Relaxed structures: ZnAl4As4Se

In ZnAl4As4Se, every Zn atom was replaced by Mg, Ca, Co or Hg. Each began in the structure of ZnAl4As4Se, and the atoms and the lattice relaxed within its symmetry.

CoAl4As4Se (R3m), spin-polarized, relaxed in PBEsol:
{"group": "R3m", "cell": {"a": 3.977, "c": 47.772}, "sites": [["Al", "3a", 0, 0, 0.2024], ["Al", "3a", 0, 0, 0.398], ["Al", "3a", 0, 0, 0.6047], ["Al", "3a", 0, 0, 0.8001], ["As", "3a", 0, 0, 0.1508], ["As", "3a", 0, 0, 0.553], ["As", "3a", 0, 0, 0.7486], ["As", "3a", 0, 0, 0.9554], ["Co", "3a", 0, 0, 0.0039], ["Se", "3a", 0, 0, 0.3469]]}

CoAl4As4Se (R3m), spin-polarized, relaxed in r2SCAN:
{"group": "R3m", "cell": {"a": 4.014, "c": 48.763}, "sites": [["Al", "3a", 0, 0, 0.2018], ["Al", "3a", 0, 0, 0.4008], ["Al", "3a", 0, 0, 0.6024], ["Al", "3a", 0, 0, 0.8012], ["As", "3a", 0, 0, 0.1511], ["As", "3a", 0, 0, 0.5516], ["As", "3a", 0, 0, 0.7505], ["As", "3a", 0, 0, 0.9522], ["Co", "3a", 0, 0, 0.0012], ["Se", "3a", 0, 0, 0.3511]]}
